Relaxed structures from a DFT study of an adlayer of CH3CH(CH2)CH3 on Al/Rh-terminated RhAl(110)

They can include metastable forms and reference structures, such as a clean host or a free molecule. Learned potentials proposed many of the starting structures, and made any amorphous part.

A slab (Al32C12H27Rh32), relaxed in rev-vdW-DF2 with the first 32 atoms held:
103
Lattice="10.3569 0 0 -3.4523 9.7646 0 0 0 25" pbc="T T F"
Rh 0.863 1.221 6
Al 3.452 1.221 6
Rh 6.042 1.221 6
Al 8.631 1.221 6
Al 0 3.662 6
Rh 2.589 3.662 6
Al 5.178 3.662 6
Rh 7.768 3.662 6
Rh -0.863 6.103 6
Al 1.726 6.103 6
Rh 4.315 6.103 6
Al 6.905 6.103 6
Al -1.726 8.544 6
Rh 0.863 8.544 6
Al 3.452 8.544 6
Rh 6.042 8.544 6
Al 0 0 8.114
Rh 2.589 0 8.114
Al 5.178 0 8.114
Rh 7.768 0 8.114
Rh -0.863 2.441 8.114
Al 1.726 2.441 8.114
Rh 4.315 2.441 8.114
Al 6.905 2.441 8.114
Al -1.726 4.882 8.114
Rh 0.863 4.882 8.114
Al 3.452 4.882 8.114
Rh 6.042 4.882 8.114
Rh -2.589 7.324 8.114
Al 0 7.324 8.114
Rh 2.589 7.324 8.114
Al 5.179 7.324 8.114
Rh 0.878 1.213 10.188
Rh 6.063 1.204 10.179
Rh 2.567 3.679 10.176
Al 5.175 3.657 10.236
Rh 7.771 3.657 10.185
Rh -0.845 6.09 10.186
Rh 4.312 6.104 10.187
Al 6.906 6.104 10.246
Rh 0.849 8.557 10.194
Rh 6.024 8.556 10.186
Al 3.457 1.223 10.271
Al 8.631 1.219 10.274
Al 0.001 3.66 10.268
Al 1.727 6.103 10.276
Al -1.726 8.541 10.267
Al 3.453 8.544 10.271
Rh 4.334 2.46 12.232
Rh -0.848 2.438 12.265
Rh 6.04 4.869 12.25
Rh 2.593 7.327 12.27
Rh 7.766 7.31 12.257
Al 5.193 0.027 12.389
Al 6.89 2.433 12.412
Al 1.754 2.454 12.363
Rh 0.859 4.88 12.398
Al 3.459 4.863 12.415
Al 8.627 4.882 12.39
Al 0.002 7.321 12.375
Al 5.187 7.314 12.393
Rh -0.853 9.746 12.399
Al -3.437 9.762 12.36
Rh 4.342 9.756 12.393
H -2.459 7.477 14.435
H -0.7 2.642 14.459
H 2.87 7.53 14.46
C 2.359 0.241 14.575
C 7.615 0.337 14.562
C 0.94 4.957 14.599
H 7.612 1.424 14.739
H 1.439 0.806 14.814
H 3.195 0.913 14.824
H 1.19 6.002 14.82
H 1.812 4.364 14.929
H 5.51 0.045 15.004
H -1.182 5.041 15.049
H 5.133 9.752 14.959
H -0.182 8.149 15.226
C -0.269 4.55 15.448
C -2.313 7.933 15.447
C 3.044 9.493 15.413
C -0.508 3.048 15.485
C 3.072 7.972 15.467
C -1.05 8.783 15.501
H 7.15 8.545 15.66
H 4.063 7.601 15.781
H 0.379 2.52 15.876
H 8.982 2.781 16.109
H -2.287 7.099 16.166
H 2.315 7.571 16.159
C 6.597 0.297 16.839
H 6.494 1.393 16.835
C -0.07 5.063 16.886
H 0.063 6.155 16.903
C -0.837 9.269 16.947
H 3.527 0.112 17.032
H 7.577 0.05 17.28
H 1.764 0.128 17.269
H 0.828 4.607 17.335
H -0.933 4.812 17.524
H 2.365 9.645 17.495
H -0.756 8.422 17.647

A slab (Al32C12H27Rh32), relaxed in rev-vdW-DF2 with the first 32 atoms held:
103
Lattice="10.3569 0 0 -3.4523 9.7646 0 0 0 25" pbc="T T F"
Rh 0.863 1.221 6
Al 3.452 1.221 6
Rh 6.042 1.221 6
Al 8.631 1.221 6
Al 0 3.662 6
Rh 2.589 3.662 6
Al 5.178 3.662 6
Rh 7.768 3.662 6
Rh -0.863 6.103 6
Al 1.726 6.103 6
Rh 4.315 6.103 6
Al 6.905 6.103 6
Al -1.726 8.544 6
Rh 0.863 8.544 6
Al 3.452 8.544 6
Rh 6.042 8.544 6
Al 0 0 8.114
Rh 2.589 0 8.114
Al 5.178 0 8.114
Rh 7.768 0 8.114
Rh -0.863 2.441 8.114
Al 1.726 2.441 8.114
Rh 4.315 2.441 8.114
Al 6.905 2.441 8.114
Al -1.726 4.882 8.114
Rh 0.863 4.882 8.114
Al 3.452 4.882 8.114
Rh 6.042 4.882 8.114
Rh -2.589 7.324 8.114
Al 0 7.324 8.114
Rh 2.589 7.324 8.114
Al 5.179 7.324 8.114
Rh 0.881 1.208 10.184
Rh 6.036 1.222 10.188
Al 8.632 1.22 10.246
Rh 2.575 3.676 10.192
Rh 7.751 3.672 10.184
Rh -0.847 6.095 10.188
Rh 4.34 6.084 10.181
Al 3.449 8.539 10.238
Rh 6.045 8.538 10.187
Rh 0.84 8.561 10.178
Al 3.453 1.223 10.275
Al -0.001 3.658 10.267
Al 5.179 3.66 10.272
Al 1.732 6.107 10.272
Al 6.906 6.102 10.275
Al -1.727 8.544 10.269
Rh 2.606 7.343 12.236
Rh 4.317 2.449 12.272
Rh 9.489 2.425 12.255
Rh -2.574 7.32 12.267
Rh 4.311 9.754 12.251
Rh 2.583 0.002 12.396
Al 1.73 2.441 12.365
Al 6.911 2.432 12.394
Al -1.717 4.874 12.357
Rh 0.86 4.863 12.402
Al 3.461 4.911 12.389
Rh 6.057 4.879 12.399
Al 0.032 7.337 12.364
Al 5.164 7.318 12.416
Al 1.73 9.746 12.416
Al 6.898 9.758 12.39
H -0.626 2.479 14.422
H -2.268 7.4 14.432
H 4.462 2.699 14.458
C 2.68 0.05 14.595
C 0.706 4.993 14.595
C 6.074 5.061 14.593
H 3.549 0.682 14.819
H 1.51 5.702 14.846
H 6.248 6.126 14.799
H 6.986 4.54 14.938
H -0.238 5.491 14.879
H 1.797 0.611 14.95
H 0.131 7.878 14.972
H 1.716 3.139 15.1
H 3.962 5.05 15.085
C -0.663 8.522 15.409
C -0.388 2.847 15.452
C 4.726 3.079 15.477
C 0.851 3.734 15.459
C 4.903 4.59 15.459
C -1.962 7.731 15.458
H 5.661 2.571 15.774
H 9.084 3.404 15.806
H -2.788 8.348 15.852
H -0.265 1.954 16.085
H -1.878 6.824 16.077
H 3.924 2.761 16.16
C -0.214 8.858 16.842
H 0.752 9.386 16.838
C 1.152 4.157 16.909
C 5.12 5.101 16.896
H 5.17 6.2 16.919
H 2.051 4.787 16.96
H 0.309 4.738 17.319
H 6.067 4.709 17.301
H -0.955 9.51 17.335
H -0.104 7.946 17.45
H 1.305 3.28 17.558
H 4.308 4.779 17.566

A slab (Al32C16H36Rh32), relaxed in rev-vdW-DF2 with the first 32 atoms held:
116
Lattice="10.3569 0 0 -3.4523 9.7646 0 0 0 25" pbc="T T F"
Rh 0.863 1.221 6
Al 3.452 1.221 6
Rh 6.042 1.221 6
Al 8.631 1.221 6
Al 0 3.662 6
Rh 2.589 3.662 6
Al 5.178 3.662 6
Rh 7.768 3.662 6
Rh -0.863 6.103 6
Al 1.726 6.103 6
Rh 4.315 6.103 6
Al 6.905 6.103 6
Al -1.726 8.544 6
Rh 0.863 8.544 6
Al 3.452 8.544 6
Rh 6.042 8.544 6
Al 0 0 8.114
Rh 2.589 0 8.114
Al 5.178 0 8.114
Rh 7.768 0 8.114
Rh -0.863 2.441 8.114
Al 1.726 2.441 8.114
Rh 4.315 2.441 8.114
Al 6.905 2.441 8.114
Al -1.726 4.882 8.114
Rh 0.863 4.882 8.114
Al 3.452 4.882 8.114
Rh 6.042 4.882 8.114
Rh -2.589 7.324 8.114
Al 0 7.324 8.114
Rh 2.589 7.324 8.114
Al 5.179 7.324 8.114
Rh 0.88 1.208 10.185
Rh 6.059 1.208 10.185
Rh 2.575 3.673 10.182
Rh 7.754 3.673 10.182
Rh -0.845 6.093 10.185
Rh 4.334 6.093 10.185
Rh 0.845 8.556 10.188
Rh 6.023 8.556 10.188
Al 3.453 1.221 10.271
Al 8.632 1.221 10.271
Al -0.001 3.659 10.264
Al 5.177 3.659 10.264
Al 1.727 6.106 10.27
Al 6.905 6.106 10.27
Al -1.728 8.542 10.268
Al 3.45 8.542 10.268
Rh -0.866 2.447 12.259
Rh 4.313 2.447 12.259
Rh -2.591 7.328 12.263
Rh 2.588 7.328 12.263
Al 0.002 0.003 12.365
Rh 2.587 0.004 12.41
Al 5.181 0.003 12.364
Rh 7.766 0.004 12.41
Al 1.723 2.448 12.355
Al 6.901 2.448 12.355
Al -1.729 4.892 12.354
Rh 0.847 4.878 12.396
Al 3.45 4.892 12.354
Rh 6.026 4.879 12.396
Al -0.001 7.329 12.378
Al 5.178 7.329 12.378
H -0.908 2.744 14.436
H 4.269 2.746 14.437
H 2.75 7.546 14.444
H -2.434 7.556 14.448
C 2.704 0.114 14.609
C 7.873 0.113 14.61
C 1.044 4.791 14.589
C 6.227 4.788 14.588
H 3.663 0.608 14.817
H 8.828 0.615 14.819
H 1.453 5.78 14.832
H 6.639 5.776 14.831
H 1.927 0.83 14.934
H 7.089 0.822 14.934
H 1.822 4.061 14.881
H 7.003 4.056 14.879
H -1.032 5.16 15.1
H 4.152 5.163 15.102
H -0.089 7.894 15.18
H 5.093 7.897 15.178
C -0.63 3.08 15.468
C 4.548 3.082 15.469
C -0.19 4.537 15.463
C 4.993 4.537 15.464
C -2.217 7.969 15.464
C 2.965 7.957 15.463
C -0.851 8.637 15.498
C 4.326 8.634 15.498
H -3.013 8.696 15.694
H 2.164 8.678 15.697
H 0.187 2.424 15.814
H 5.365 2.423 15.815
H 3.671 2.913 16.113
H 8.849 2.909 16.111
H -2.29 7.135 16.181
H 2.899 7.119 16.175
C 0.115 4.976 16.907
C 5.302 4.974 16.908
H 0.407 6.036 16.945
H 5.597 6.034 16.947
C -0.533 9.044 16.95
C 4.642 9.041 16.95
H 0.458 9.517 17.028
H 5.63 9.52 17.028
H 2.173 0.008 17.311
H 7.343 -0.001 17.312
H 0.947 4.382 17.321
H 6.133 4.377 17.32
H -0.76 4.835 17.562
H 4.427 4.835 17.564
H -0.554 8.176 17.627
H 4.626 8.171 17.625

A slab (Al32C16H36Rh32), relaxed in rev-vdW-DF2 with the first 32 atoms held:
116
Lattice="10.3569 0 0 -3.4523 9.7646 0 0 0 25" pbc="T T F"
Rh 0.863 1.221 6
Al 3.452 1.221 6
Rh 6.042 1.221 6
Al 8.631 1.221 6
Al 0 3.662 6
Rh 2.589 3.662 6
Al 5.178 3.662 6
Rh 7.768 3.662 6
Rh -0.863 6.103 6
Al 1.726 6.103 6
Rh 4.315 6.103 6
Al 6.905 6.103 6
Al -1.726 8.544 6
Rh 0.863 8.544 6
Al 3.452 8.544 6
Rh 6.042 8.544 6
Al 0 0 8.114
Rh 2.589 0 8.114
Al 5.178 0 8.114
Rh 7.768 0 8.114
Rh -0.863 2.441 8.114
Al 1.726 2.441 8.114
Rh 4.315 2.441 8.114
Al 6.905 2.441 8.114
Al -1.726 4.882 8.114
Rh 0.863 4.882 8.114
Al 3.452 4.882 8.114
Rh 6.042 4.882 8.114
Rh -2.589 7.324 8.114
Al 0 7.324 8.114
Rh 2.589 7.324 8.114
Al 5.179 7.324 8.114
Rh 0.879 1.209 10.185
Rh 6.058 1.209 10.185
Rh 2.574 3.675 10.184
Rh 7.752 3.674 10.184
Rh -0.847 6.091 10.185
Rh 4.332 6.091 10.185
Rh 0.847 8.557 10.184
Rh 6.026 8.557 10.184
Al 3.456 1.221 10.269
Al 8.634 1.221 10.269
Al -0.001 3.658 10.267
Al 5.177 3.659 10.268
Al 1.73 6.103 10.269
Al 6.908 6.103 10.269
Al -1.727 8.541 10.268
Al 3.451 8.54 10.267
Rh -0.853 2.432 12.263
Rh 4.327 2.433 12.263
Rh -2.578 7.315 12.263
Rh 2.599 7.314 12.263
Al 1.74 2.433 12.353
Al 6.918 2.434 12.354
Al -1.717 4.873 12.372
Rh 0.874 4.859 12.397
Al 3.461 4.873 12.373
Rh 6.054 4.861 12.398
Al 0.014 7.316 12.354
Al 5.193 7.316 12.354
Rh -0.851 9.744 12.398
Rh 4.326 9.741 12.397
Al -3.444 9.755 12.373
Al 1.735 9.755 12.373
H -0.541 2.497 14.464
H 4.629 2.515 14.469
H -2.273 7.397 14.47
H 2.911 7.38 14.465
C 2.416 0.155 14.587
C 7.571 0.152 14.585
C 0.668 5.034 14.585
C 5.872 5.036 14.588
H 3.165 0.917 14.837
H 8.309 0.924 14.839
H 1.407 5.804 14.839
H 6.624 5.794 14.838
H 1.438 0.588 14.869
H 6.586 0.572 14.863
H -0.316 5.455 14.863
H 4.896 5.472 14.871
H 1.788 3.237 15.071
H 6.967 3.223 15.069
H 0.065 8.11 15.068
H 5.241 8.121 15.071
C -0.283 2.854 15.493
C 4.892 2.87 15.498
C 0.912 3.794 15.458
C 6.1 3.793 15.459
C 3.17 7.736 15.495
C -2.009 7.751 15.499
C -0.803 8.678 15.459
C 4.364 8.678 15.458
H -1.175 3.365 15.893
H 4.008 3.395 15.897
H 2.278 8.246 15.896
H -2.894 8.274 15.9
H -0.09 1.961 16.11
H 5.073 1.976 16.116
H 3.364 6.843 16.11
H -1.825 6.858 16.117
C 1.249 4.237 16.893
C 6.449 4.229 16.893
H 2.143 4.879 16.912
H 7.354 4.857 16.909
C -0.455 9.116 16.892
C 4.701 9.121 16.893
H 0.448 9.746 16.908
H 5.595 9.763 16.912
H 0.412 4.813 17.324
H 5.624 4.819 17.328
H -1.281 9.703 17.327
H 3.865 9.697 17.324
H 1.436 3.369 17.545
H 6.625 3.358 17.544
H -0.276 8.245 17.544
H 4.889 8.253 17.545

A slab (Al32C16H36Rh32), relaxed in rev-vdW-DF2 with the first 32 atoms held:
116
Lattice="10.3569 0 0 -3.4523 9.7646 0 0 0 25" pbc="T T F"
Rh 0.863 1.221 6
Al 3.452 1.221 6
Rh 6.042 1.221 6
Al 8.631 1.221 6
Al 0 3.662 6
Rh 2.589 3.662 6
Al 5.178 3.662 6
Rh 7.768 3.662 6
Rh -0.863 6.103 6
Al 1.726 6.103 6
Rh 4.315 6.103 6
Al 6.905 6.103 6
Al -1.726 8.544 6
Rh 0.863 8.544 6
Al 3.452 8.544 6
Rh 6.042 8.544 6
Al 0 0 8.114
Rh 2.589 0 8.114
Al 5.178 0 8.114
Rh 7.768 0 8.114
Rh -0.863 2.441 8.114
Al 1.726 2.441 8.114
Rh 4.315 2.441 8.114
Al 6.905 2.441 8.114
Al -1.726 4.882 8.114
Rh 0.863 4.882 8.114
Al 3.452 4.882 8.114
Rh 6.042 4.882 8.114
Rh -2.589 7.324 8.114
Al 0 7.324 8.114
Rh 2.589 7.324 8.114
Al 5.179 7.324 8.114
Rh 0.879 1.21 10.185
Rh 6.056 1.21 10.185
Rh 2.573 3.676 10.186
Rh 7.753 3.673 10.182
Rh -0.849 6.094 10.182
Rh 4.335 6.088 10.189
Rh 0.848 8.557 10.184
Rh 6.024 8.557 10.186
Al 3.455 1.222 10.269
Al 8.633 1.22 10.269
Al -0.001 3.659 10.264
Al 5.177 3.658 10.268
Al 1.73 6.103 10.27
Al 6.905 6.104 10.271
Al -1.729 8.542 10.266
Al 3.452 8.54 10.268
Rh -0.857 2.438 12.259
Rh 4.324 2.436 12.263
Rh -2.579 7.317 12.262
Rh 2.595 7.32 12.263
Al 1.737 2.437 12.354
Al 6.911 2.438 12.354
Al -1.715 4.879 12.354
Rh 0.871 4.862 12.394
Al 3.461 4.881 12.384
Rh 6.05 4.872 12.407
Al 0.011 7.32 12.35
Al 5.186 7.318 12.367
Rh -0.853 9.743 12.395
Rh 4.328 9.747 12.397
Al -3.445 9.758 12.372
Al 1.733 9.76 12.371
H -0.573 2.534 14.446
H 4.487 2.65 14.477
H -2.315 7.405 14.455
H 2.81 7.47 14.476
C 2.4 0.168 14.583
C 7.561 0.213 14.577
C 6.135 4.964 14.607
C 0.618 5.083 14.574
H 6.601 0.698 14.835
H 3.18 0.899 14.828
H 8.341 0.944 14.827
H -0.361 5.528 14.834
H 1.368 5.844 14.826
H 6.36 6.016 14.822
H 1.441 0.645 14.861
H 7.027 4.394 14.929
H 1.72 3.3 15.133
H 4.029 5.024 15.122
H -0.003 8.107 15.104
H 5.126 8.145 15.145
C -0.365 2.913 15.479
C 4.726 3.029 15.503
C 0.827 3.859 15.476
C 4.956 4.532 15.485
C -2.09 7.786 15.484
C 3.023 7.87 15.499
C -0.87 8.693 15.468
C 4.263 8.751 15.486
H 5.634 2.498 15.839
H 9.079 3.428 15.828
H 7.373 8.334 15.83
H 2.138 8.448 15.814
H -0.196 2.035 16.122
H -1.95 6.906 16.132
H 3.893 2.745 16.164
H 3.13 7.008 16.174
H 3.806 0.004 16.936
C 1.1 4.329 16.916
C 5.21 5.017 16.924
C -0.55 9.14 16.905
C 4.565 9.223 16.92
H 8.945 0.049 16.958
H 1.986 4.98 16.96
H 5.353 6.108 16.958
H 7.198 0.095 17.294
H 6.124 4.548 17.326
H 0.241 4.903 17.302
H -1.385 9.733 17.319
H 1.267 3.474 17.591
H 4.375 4.755 17.593
H -0.388 8.274 17.567
H 4.673 8.371 17.611

A slab (Al32C16H36Rh32), relaxed in rev-vdW-DF2 with the first 32 atoms held:
116
Lattice="10.3569 0 0 -3.4523 9.7646 0 0 0 25" pbc="T T F"
Rh 0.863 1.221 6
Al 3.452 1.221 6
Rh 6.042 1.221 6
Al 8.631 1.221 6
Al 0 3.662 6
Rh 2.589 3.662 6
Al 5.178 3.662 6
Rh 7.768 3.662 6
Rh -0.863 6.103 6
Al 1.726 6.103 6
Rh 4.315 6.103 6
Al 6.905 6.103 6
Al -1.726 8.544 6
Rh 0.863 8.544 6
Al 3.452 8.544 6
Rh 6.042 8.544 6
Al 0 0 8.114
Rh 2.589 0 8.114
Al 5.178 0 8.114
Rh 7.768 0 8.114
Rh -0.863 2.441 8.114
Al 1.726 2.441 8.114
Rh 4.315 2.441 8.114
Al 6.905 2.441 8.114
Al -1.726 4.882 8.114
Rh 0.863 4.882 8.114
Al 3.452 4.882 8.114
Rh 6.042 4.882 8.114
Rh -2.589 7.324 8.114
Al 0 7.324 8.114
Rh 2.589 7.324 8.114
Al 5.179 7.324 8.114
Rh 0.878 1.209 10.185
Rh 6.057 1.21 10.185
Rh 2.573 3.675 10.184
Rh 7.751 3.675 10.184
Rh -0.848 6.092 10.185
Rh 4.331 6.092 10.185
Rh 0.847 8.557 10.184
Rh 6.025 8.557 10.184
Al 3.455 1.221 10.269
Al 8.633 1.221 10.27
Al -0.002 3.659 10.267
Al 5.177 3.659 10.268
Al 1.729 6.104 10.269
Al 6.907 6.104 10.27
Al -1.728 8.541 10.268
Al 3.451 8.541 10.268
Rh -0.853 2.433 12.263
Rh 4.325 2.433 12.263
Rh -2.579 7.316 12.263
Rh 2.599 7.315 12.263
Al 1.739 2.434 12.353
Al 6.917 2.434 12.353
Al -1.718 4.874 12.374
Rh 0.875 4.859 12.397
Al 3.461 4.874 12.374
Rh 6.054 4.86 12.398
Al 0.013 7.316 12.353
Al 5.191 7.316 12.353
Rh -0.851 9.742 12.397
Rh 4.327 9.741 12.397
Al -3.444 9.756 12.374
Al 1.735 9.756 12.374
H -0.554 2.513 14.469
H 4.615 2.52 14.47
H -2.284 7.401 14.473
H 2.896 7.396 14.47
C 2.374 0.174 14.582
C 7.554 0.17 14.582
C 0.642 5.057 14.581
C 5.834 5.052 14.583
H 3.11 0.947 14.835
H 8.291 0.943 14.837
H -0.345 5.477 14.85
H 1.377 5.832 14.835
H 6.576 5.82 14.837
H 1.388 0.595 14.852
H 6.568 0.592 14.854
H 4.851 5.48 14.856
H 1.765 3.269 15.09
H 6.942 3.253 15.083
H 0.04 8.146 15.086
H 5.219 8.142 15.085
C -0.308 2.881 15.498
C 4.868 2.882 15.499
C 0.883 3.825 15.465
C 6.067 3.817 15.464
C -2.033 7.765 15.501
C 3.146 7.76 15.499
C -0.838 8.706 15.465
C 4.341 8.701 15.464
H 3.976 3.401 15.89
H 9.151 3.392 15.884
H -2.928 8.279 15.891
H 2.252 8.273 15.89
H -0.118 1.995 16.125
H 5.053 1.993 16.123
H -1.844 6.878 16.126
H 3.336 6.871 16.123
H 3.84 0.034 16.917
H 9.018 0.029 16.918
C 1.206 4.281 16.899
C 6.401 4.265 16.898
H 2.099 4.924 16.921
H 7.3 4.901 16.917
C -0.508 9.159 16.898
C 4.67 9.152 16.898
H 5.567 4.85 17.322
H 0.365 4.859 17.319
H -1.345 9.742 17.32
H 3.833 9.733 17.321
H 1.389 3.419 17.561
H 6.579 3.4 17.556
H -0.328 8.296 17.559
H 4.853 8.288 17.558

A slab (Al32C20H45Rh32), relaxed in rev-vdW-DF2 with the first 32 atoms held:
129
Lattice="10.3569 0 0 -3.4523 9.7646 0 0 0 25" pbc="T T F"
Rh 0.863 1.221 6
Al 3.452 1.221 6
Rh 6.042 1.221 6
Al 8.631 1.221 6
Al 0 3.662 6
Rh 2.589 3.662 6
Al 5.178 3.662 6
Rh 7.768 3.662 6
Rh -0.863 6.103 6
Al 1.726 6.103 6
Rh 4.315 6.103 6
Al 6.905 6.103 6
Al -1.726 8.544 6
Rh 0.863 8.544 6
Al 3.452 8.544 6
Rh 6.042 8.544 6
Al 0 0 8.114
Rh 2.589 0 8.114
Al 5.178 0 8.114
Rh 7.768 0 8.114
Rh -0.863 2.441 8.114
Al 1.726 2.441 8.114
Rh 4.315 2.441 8.114
Al 6.905 2.441 8.114
Al -1.726 4.882 8.114
Rh 0.863 4.882 8.114
Al 3.452 4.882 8.114
Rh 6.042 4.882 8.114
Rh -2.589 7.324 8.114
Al 0 7.324 8.114
Rh 2.589 7.324 8.114
Al 5.179 7.324 8.114
Rh 0.871 1.214 10.188
Rh 6.021 1.231 10.195
Rh 2.603 3.648 10.186
Al 5.183 3.656 10.248
Rh 7.793 3.65 10.178
Rh -0.871 6.11 10.192
Rh 4.294 6.111 10.173
Al 6.902 6.1 10.233
Rh 0.861 8.546 10.193
Rh 6.055 8.543 10.191
Al 3.453 1.216 10.319
Al 8.631 1.22 10.262
Al 0.001 3.661 10.263
Al 1.721 6.098 10.256
Al -1.732 8.545 10.303
Al 3.444 8.542 10.267
Rh 0.871 4.874 12.249
Rh 6.029 4.89 12.205
Al 1.712 2.422 12.339
Al 0 7.348 12.334
Al 5.138 7.313 12.336
Rh 7.673 7.265 12.334
Rh 4.311 9.764 12.262
Al 0.013 0.007 12.388
Rh 2.555 0.004 12.441
Rh 4.387 2.49 12.388
Al 6.921 2.469 12.381
Rh 9.464 2.451 12.374
Al -1.733 4.902 12.405
Al 3.456 4.874 12.365
Rh 2.553 7.298 12.383
Al 1.72 9.762 12.37
H 7.743 0.19 14.325
C -2.183 6.333 14.296
C 3.953 3.241 14.445
H 0.975 5.005 14.447
H -1.412 5.519 14.371
H 3.728 4.331 14.501
C -0.643 2.345 14.554
C 2.874 7.073 14.56
C -0.517 9.753 14.636
H 3.413 0.962 14.675
H 2.989 2.789 14.729
H 6.398 5.215 14.747
H -1.618 7.193 14.682
H 0.235 1.718 14.754
H -0.361 3.367 14.833
H 3.695 6.369 14.781
H 3.269 8.064 14.815
H 0.292 9.024 14.777
H 5.739 7.61 14.883
H 5.664 1.02 15.069
H 7.679 2.464 15.23
H 0.859 7.402 15.23
C 8.277 0.396 15.291
H 5.914 3.519 15.253
C 7.058 5.931 15.279
H 5.763 9.593 15.289
C 8.58 1.872 15.463
C 1.227 5.325 15.491
C 1.712 6.764 15.508
H -2.516 9.364 15.451
C 4.981 3.037 15.582
C 6.195 7.091 15.739
C -1.511 9.631 15.82
C 5.347 1.601 15.949
H 1.991 4.628 15.866
H 1.577 2.05 16.038
H 0.321 5.2 16.105
H 4.184 9.755 16.089
H 8.268 4.365 16.18
H 6.789 7.825 16.301
H 4.52 1.064 16.424
H 5.383 6.749 16.396
H -0.916 7.578 16.395
C 7.67 5.228 16.493
C 1.837 1.166 16.633
H 6.176 1.614 16.67
H 4.405 4.847 16.679
C 4.496 3.765 16.848
C -1.06 8.57 16.836
C 2.126 7.142 16.943
C 8.924 2.086 16.959
H -2.027 5.912 17.048
H 2.366 8.215 17.018
H 2.792 1.369 17.136
H -0.826 2.986 17.131
H 3.509 3.393 17.162
H 6.899 4.875 17.192
H 3.018 6.574 17.249
H -0.102 8.873 17.285
H 1.083 1.062 17.424
H 9.485 1.227 17.35
H 8.007 2.176 17.562
H 5.189 3.607 17.69
H 1.324 6.92 17.665
H -1.793 8.473 17.655

A slab (Al32C20H45Rh32), relaxed in rev-vdW-DF2 with the first 32 atoms held:
129
Lattice="10.3569 0 0 -3.4523 9.7646 0 0 0 25" pbc="T T F"
Rh 0.863 1.221 6
Al 3.452 1.221 6
Rh 6.042 1.221 6
Al 8.631 1.221 6
Al 0 3.662 6
Rh 2.589 3.662 6
Al 5.178 3.662 6
Rh 7.768 3.662 6
Rh -0.863 6.103 6
Al 1.726 6.103 6
Rh 4.315 6.103 6
Al 6.905 6.103 6
Al -1.726 8.544 6
Rh 0.863 8.544 6
Al 3.452 8.544 6
Rh 6.042 8.544 6
Al 0 0 8.114
Rh 2.589 0 8.114
Al 5.178 0 8.114
Rh 7.768 0 8.114
Rh -0.863 2.441 8.114
Al 1.726 2.441 8.114
Rh 4.315 2.441 8.114
Al 6.905 2.441 8.114
Al -1.726 4.882 8.114
Rh 0.863 4.882 8.114
Al 3.452 4.882 8.114
Rh 6.042 4.882 8.114
Rh -2.589 7.324 8.114
Al 0 7.324 8.114
Rh 2.589 7.324 8.114
Al 5.179 7.324 8.114
Rh 0.874 1.212 10.173
Rh 6.016 1.232 10.194
Rh 7.799 3.637 10.17
Rh 2.598 3.658 10.187
Al 5.184 3.656 10.247
Rh -0.873 6.117 10.196
Rh 4.306 6.116 10.188
Al 6.906 6.097 10.228
Rh 0.864 8.54 10.199
Rh 6.048 8.534 10.206
Al 3.456 1.215 10.309
Al 8.63 1.213 10.252
Al 0.006 3.661 10.255
Al 1.728 6.108 10.26
Al -1.727 8.53 10.3
Al 3.452 8.541 10.271
Rh 6.076 4.858 12.196
Al 0.021 0.031 12.323
Rh 7.775 0.009 12.252
Al 1.725 2.432 12.321
Rh 0.875 4.881 12.25
Rh 7.748 7.199 12.325
Rh 2.552 0.001 12.419
Rh -0.847 2.436 12.374
Al 6.933 2.448 12.387
Rh 4.375 2.483 12.371
Al -1.708 4.835 12.356
Al 3.476 4.873 12.358
Al -0.002 7.345 12.396
Rh 2.593 7.306 12.386
Al 5.19 7.298 12.43
Al 1.723 9.752 12.368
C 6.421 7.284 14.284
C 3.801 3.309 14.377
H 3.587 4.408 14.428
H 0.897 5.176 14.401
H 5.639 8.066 14.402
H 7.973 0.227 14.457
H 7.339 7.86 14.503
C 2.82 0.12 14.607
H 3.099 1.167 14.645
C -0.687 2.535 14.565
C 2.847 7.206 14.571
H 2.813 2.9 14.664
H 0.23 1.99 14.835
H -0.483 3.59 14.779
H 7.648 4.754 14.786
H 3.654 6.503 14.828
H 3.23 8.207 14.818
H 0.293 9.331 14.815
H 5.607 1.138 14.989
H 5.352 5.606 15.1
H 7.6 2.556 15.151
H 5.724 3.636 15.204
H 0.833 7.582 15.177
H -2.659 9.484 15.325
C 6.192 6.252 15.4
C 8.325 0.566 15.464
C 8.535 2.068 15.478
C 4.814 3.11 15.527
C 1.128 5.493 15.451
C 1.654 6.918 15.484
H 9.268 0.043 15.679
C 7.377 5.342 15.679
C -1.64 9.587 15.732
H -1.15 7.467 15.769
C 5.241 1.686 15.871
H 1.855 4.772 15.851
H 0.2 5.396 16.035
H 8.263 5.904 15.994
H 7.58 0.234 16.201
H 4.429 1.106 16.32
H 1.551 1.93 16.354
H 7.131 4.636 16.485
H 4.832 7.527 16.548
C -1.251 8.31 16.464
H 6.054 1.73 16.61
H 4.03 4.825 16.662
C 5.775 6.985 16.688
C 1.762 0.941 16.786
C 4.294 3.771 16.815
C 8.812 2.514 16.929
C 2.023 7.268 16.939
H -0.277 8.464 16.949
H 9.08 3.578 16.984
H 6.535 7.719 16.986
H 2.293 8.332 17.04
H 3.396 3.251 17.182
H 2.715 1.003 17.332
H 2.881 6.667 17.275
H -1.966 8.038 17.252
H 9.643 1.938 17.358
H 0.98 0.721 17.53
H 5.645 6.279 17.523
H 7.931 2.349 17.571
H 5.053 3.724 17.615
H 1.188 7.059 17.627
